Relaxed structures from a DFT study of the gas-phase protolysis Ni(acac)2 + N2H4 → Ni(NH2NH)(acac) + Hacac; Hacac: acetylacetone (enol), acac: acetylacetonate

They can include metastable forms and fragments. Learned potentials proposed many of the starting structures.

A free molecule (5 C, 10 H, 2 N, 1 Ni and 2 O atoms, singlet), relaxed in ωB97X-D3(BJ):
20
pbc="F F F"
Ni -0.922 -0.41 -1.3
C -0.593 -0.702 2.849
H -1.559 -0.242 3.108
H 0.173 -0.369 3.562
H -0.719 -1.793 2.932
C -0.249 -0.352 1.42
O -1.106 -0.713 0.553
C 0.95 0.327 1.141
H 1.602 0.581 1.978
C 1.36 0.704 -0.152
C 2.67 1.436 -0.334
H 2.476 2.399 -0.832
H 3.317 0.848 -1.003
H 3.19 1.613 0.616
O 0.717 0.483 -1.225
N -1.378 -0.537 -3.074
H -1.698 0.368 -3.421
N -2.402 -1.048 -2.241
H -2.544 -2.044 -2.366
H -3.285 -0.549 -2.21

The reactants' complex (10 C, 18 H, 2 N, 1 Ni and 4 O atoms, triplet), relaxed in ωB97X-D3(BJ):
35
pbc="F F F"
Ni 0.668 0.597 0.283
C -2.528 3.311 0.912
H -3.572 3.166 1.219
H -2.054 4.07 1.554
H -2.502 3.695 -0.12
C -1.715 2.035 0.966
O -0.478 2.168 0.726
C -2.368 0.825 1.284
H -3.442 0.872 1.47
C -1.742 -0.427 1.436
C -2.577 -1.613 1.87
H -2.134 -2.052 2.778
H -2.534 -2.382 1.084
H -3.625 -1.348 2.065
O -0.51 -0.676 1.25
C -0.855 -0.441 -3.573
H -0.815 0.538 -4.075
H -0.6 -1.231 -4.292
H -1.888 -0.584 -3.219
C 0.071 -0.414 -2.376
O -0.195 0.461 -1.505
C 1.146 -1.331 -2.324
H 1.251 -2.034 -3.15
C 2.122 -1.36 -1.318
C 3.271 -2.338 -1.429
H 3.277 -2.984 -0.537
H 3.212 -2.962 -2.33
H 4.219 -1.777 -1.436
O 2.146 -0.611 -0.287
N 3.187 0.839 1.951
H 3.555 0.519 2.84
H 3.344 0.121 1.25
N 1.772 1.01 2.031
H 1.329 0.375 2.692
H 1.564 1.962 2.31

A free molecule (5 C, 10 H, 2 N, 1 Ni and 2 O atoms, singlet), relaxed in ωB97X-V:
20
pbc="F F F"
Ni -0.921 -0.409 -1.299
C -0.598 -0.702 2.848
H -1.567 -0.244 3.105
H 0.165 -0.37 3.566
H -0.723 -1.794 2.927
C -0.248 -0.348 1.421
O -1.102 -0.708 0.55
C 0.953 0.33 1.146
H 1.606 0.584 1.983
C 1.362 0.702 -0.149
C 2.67 1.434 -0.339
H 2.474 2.397 -0.838
H 3.315 0.845 -1.011
H 3.196 1.613 0.609
O 0.716 0.476 -1.221
N -1.378 -0.528 -3.07
H -1.704 0.377 -3.414
N -2.398 -1.05 -2.238
H -2.533 -2.047 -2.37
H -3.285 -0.558 -2.205
